Relaxed structures: Pmn21 Ag3PS4(110) on Pna21 MgGeN2(100)

1 cell of Ag3PS4(110) on 2 of MgGeN2(100), with [001] along [010]; the film is strained by +1.6% and +1.2% in the plane and −1.6% along its normal. The learned potential PET-MAD placed the film on the substrate, for up to three pairs of terminations. DFT then relaxed up to 6 Å on each side of the interface, with the rest of the substrate held and the rest of the film rigid, and the same atoms of each slab alone.

The interface (30 Ag, 28 Ge, 28 Mg, 56 N, 10 P and 40 S atoms), relaxed in r2SCAN+rVV10:
192
Lattice="0 6.5931 0 -10.3235 0 0 0 0 57.6" pbc="T T F"
N -9.832 5.69 7.218
N -4.67 5.69 7.218
Mg -7.842 5.778 7.313
Mg -2.68 5.778 7.313
N -9.634 2.592 7.512
N -4.472 2.592 7.512
Ge -7.901 2.523 7.74
Ge -2.739 2.523 7.74
N -7.032 4.041 8.074
N -1.87 4.041 8.074
Ge -10.307 4.23 8.102
Ge -5.145 4.23 8.102
Mg -5.166 0.777 8.157
Mg -0.004 0.777 8.157
N -7.243 0.938 8.305
N -2.082 0.938 8.305
N -9.85 4.229 9.97
N -4.688 4.229 9.97
Ge -7.796 0.809 10.145
Ge -2.635 0.809 10.145
Mg -7.743 4.145 10.099
Mg -2.581 4.145 10.099
N -9.638 0.701 10.181
N -4.476 0.701 10.181
Ge -5.18 5.75 10.911
Ge -0.018 5.75 10.911
N -7.042 5.895 10.854
N -1.88 5.895 10.854
Mg -5.163 2.481 10.965
Mg -0.001 2.481 10.965
N -7.261 2.346 11.052
N -2.099 2.346 11.052
N -9.835 5.648 12.707
N -4.673 5.648 12.707
Mg -7.743 5.781 12.79
Mg -2.581 5.781 12.79
Ge -7.783 2.467 12.852
Ge -2.621 2.467 12.852
N -9.642 2.59 12.927
N -4.48 2.59 12.927
N -7.061 4.004 13.587
N -1.9 4.004 13.587
Mg -5.162 0.812 13.724
Mg 0 0.812 13.724
Ge -5.202 4.126 13.662
Ge -0.04 4.126 13.662
N -7.254 0.945 13.807
N -2.093 0.945 13.807
Mg -7.743 4.109 15.536
Mg -2.581 4.109 15.536
N -9.835 4.242 15.453
N -4.673 4.242 15.453
Ge -7.783 0.83 15.598
Ge -2.621 0.83 15.598
N -9.642 0.707 15.673
N -4.48 0.707 15.673
N -7.061 5.886 16.332
N -1.9 5.886 16.332
Ge -5.202 5.763 16.407
Ge -0.04 5.763 16.407
Mg -5.162 2.484 16.469
Mg 0 2.484 16.469
N -7.254 2.351 16.552
N -2.093 2.351 16.552
N -9.835 5.648 18.198
N -4.673 5.648 18.198
Ge -7.783 2.467 18.343
Ge -2.621 2.467 18.343
Mg -7.743 5.781 18.281
Mg -2.581 5.781 18.281
N -9.642 2.59 18.418
N -4.48 2.59 18.418
N -7.061 4.004 19.078
N -1.9 4.004 19.078
Mg -5.162 0.812 19.215
Mg 0 0.812 19.215
Ge -5.202 4.126 19.153
Ge -0.04 4.126 19.153
N -7.254 0.945 19.298
N -2.093 0.945 19.298
Mg -7.756 4.112 21.018
N -9.848 4.243 20.95
N -4.671 4.241 20.954
N -4.468 0.697 21.15
Ge -7.783 0.835 21.078
Ge -2.604 0.83 21.099
Mg -2.568 4.103 21.052
N -9.639 0.701 21.164
N -7.053 5.885 21.795
N -1.904 5.887 21.833
Mg -5.152 2.449 21.925
Ge -5.206 5.779 21.865
Ge -0.056 5.769 21.9
N -7.254 2.365 21.997
Mg -0.028 2.469 21.957
N -2.115 2.341 22.055
N -9.837 5.653 23.698
N -4.635 5.669 23.695
Mg -7.777 5.804 23.745
Ge -7.787 2.373 23.798
Ge -2.543 2.408 23.916
N -4.436 2.533 23.931
N -9.637 2.554 23.913
Mg -2.539 5.778 23.85
Ge -5.226 4.079 24.335
N -7.022 3.997 24.384
N -1.858 3.994 24.505
Ge -0.075 4.095 24.537
N -7.251 0.897 24.663
Mg -5.202 0.796 24.799
Mg -0.045 0.805 24.792
N -2.081 0.897 24.807
Ag -6.744 4.32 26.546
Ag -8.205 1.099 26.616
S -9.342 4.656 26.645
Ag -2.514 0.857 26.918
S -5.664 1.542 27.195
S -10.213 1.551 27.903
S -1.872 4.312 28.035
P -0.023 3.631 28.187
S -5.45 4.921 28.503
P -5.302 0.395 28.82
S -3.33 0.767 29.296
Ag -3.518 3.256 29.625
Ag -9.058 0.061 29.685
S -9.319 4.136 29.913
S -6.703 1.039 30.184
Ag -6.681 3.616 30.34
Ag -2.517 0.256 31.675
S -0.085 0.8 31.843
S -2.907 4.33 31.815
Ag -0.652 3.273 31.857
Ag -6.214 6.583 32.334
S -6.093 4.12 32.822
S -4.163 1.403 33.182
P -4.165 3.449 33.182
P -9.849 0.158 33.723
S -9.827 4.704 33.747
S -7.913 0.8 34.089
Ag -7.79 3.25 34.556
S -0.802 1.053 35.075
S -3.613 4.097 35.066
Ag -3.036 6.525 35.071
Ag -1.136 3.67 35.4
Ag -7.252 0.36 36.504
S -4.745 0.8 36.839
S -7.567 4.33 36.811
Ag -5.312 3.273 36.853
Ag -0.55 6.583 37.33
S -0.429 4.12 37.818
S -8.823 1.403 38.178
P -8.824 3.449 38.178
P -4.185 0.158 38.719
S -4.163 4.704 38.743
S -2.249 0.8 39.085
Ag -2.127 3.25 39.552
S -5.462 1.053 40.071
S -8.273 4.097 40.062
Ag -7.696 6.525 40.067
Ag -5.795 3.67 40.396
Ag -1.588 0.36 41.5
S -9.405 0.8 41.835
Ag -9.971 3.273 41.849
S -1.903 4.33 41.807
Ag -5.21 6.583 42.326
S -5.089 4.12 42.814
S -3.16 1.403 43.174
P -3.161 3.449 43.174
P -8.845 0.158 43.715
S -8.823 4.704 43.739
S -6.909 0.8 44.081
Ag -6.787 3.25 44.548
S -10.121 1.053 45.066
S -2.609 4.097 45.058
Ag -2.033 6.525 45.063
Ag -0.132 3.67 45.392
Ag -6.187 0.222 46.497
S -6.267 4.233 46.766
S -3.675 0.68 47.016
Ag -3.922 3.204 47.091
Ag -10.071 0.314 47.432
S -9.504 4.382 47.637
S -7.825 1.49 48.063
P -7.677 3.534 48.119
Ag -1.079 3.04 48.429
P -3.083 0.085 48.928
S -2.98 4.619 49.112
S -1.211 0.781 49.374
Ag -6.45 6.482 49.449
Ag -4.927 3.135 49.837
S -7.2 4.174 50.002
S -4.327 0.79 50.392

The strained slab of Pmn21 Ag3PS4(110) alone (30 Ag, 10 P and 40 S atoms), relaxed in r2SCAN+rVV10:
80
Lattice="0 6.5931 0 -10.3235 0 0 0 0 38.4" pbc="T T F"
S -8.693 4.117 7.281
S -5.805 0.861 7.621
Ag -8.111 6.472 7.822
Ag -6.584 3.146 8.176
S -1.505 4.106 8.283
S -10.05 1.346 8.533
P -9.953 3.419 8.737
Ag -1.629 6.383 9.181
P -5.364 0.229 9.514
S -5.233 4.773 9.569
S -3.54 1.053 10.056
Ag -3.001 3.566 10.176
Ag -9.158 6.507 10.554
S -9.364 3.99 10.659
S -6.792 0.944 10.842
Ag -6.846 3.515 11.15
Ag -2.597 0.277 12.305
S -2.96 4.333 12.55
S -0.138 0.802 12.578
Ag -0.705 3.276 12.591
Ag -6.267 6.586 13.068
S -6.146 4.122 13.557
S -4.217 1.405 13.917
P -4.218 3.451 13.917
P -9.902 0.161 14.458
S -9.88 4.706 14.482
S -7.966 0.802 14.823
Ag -7.844 3.253 15.291
S -0.855 1.055 15.809
S -3.667 4.099 15.801
Ag -3.09 6.528 15.806
Ag -1.189 3.672 16.135
Ag -7.305 0.363 17.239
S -7.62 4.333 17.546
S -4.798 0.802 17.573
Ag -5.365 3.276 17.587
Ag -0.604 6.586 18.064
S -0.482 4.122 18.553
S -8.877 1.405 18.913
P -8.878 3.451 18.913
P -4.239 0.161 19.454
S -4.216 4.706 19.478
S -2.303 0.802 19.819
Ag -2.18 3.253 20.287
S -5.515 1.055 20.805
S -8.326 4.099 20.797
Ag -7.75 6.528 20.802
Ag -5.849 3.672 21.131
Ag -1.641 0.363 22.235
S -1.956 4.333 22.541
S -9.458 0.802 22.569
Ag -10.025 3.276 22.583
Ag -5.263 6.586 23.06
S -5.142 4.122 23.549
S -3.213 1.405 23.909
P -3.214 3.451 23.909
P -8.898 0.161 24.45
S -8.876 4.706 24.474
S -6.962 0.802 24.815
Ag -6.84 3.253 25.283
S -10.175 1.055 25.801
S -2.663 4.099 25.793
Ag -2.086 6.528 25.798
Ag -0.185 3.672 26.127
Ag -6.241 0.225 27.232
S -6.321 4.236 27.5
S -3.728 0.683 27.751
Ag -3.975 3.207 27.825
Ag -10.125 0.316 28.167
S -9.557 4.384 28.371
S -7.879 1.493 28.797
P -7.73 3.537 28.853
Ag -1.132 3.042 29.163
P -3.136 0.087 29.663
S -3.034 4.622 29.847
S -1.264 0.783 30.108
Ag -6.503 6.485 30.183
Ag -4.98 3.138 30.571
S -7.254 4.176 30.736
S -4.38 0.792 31.126
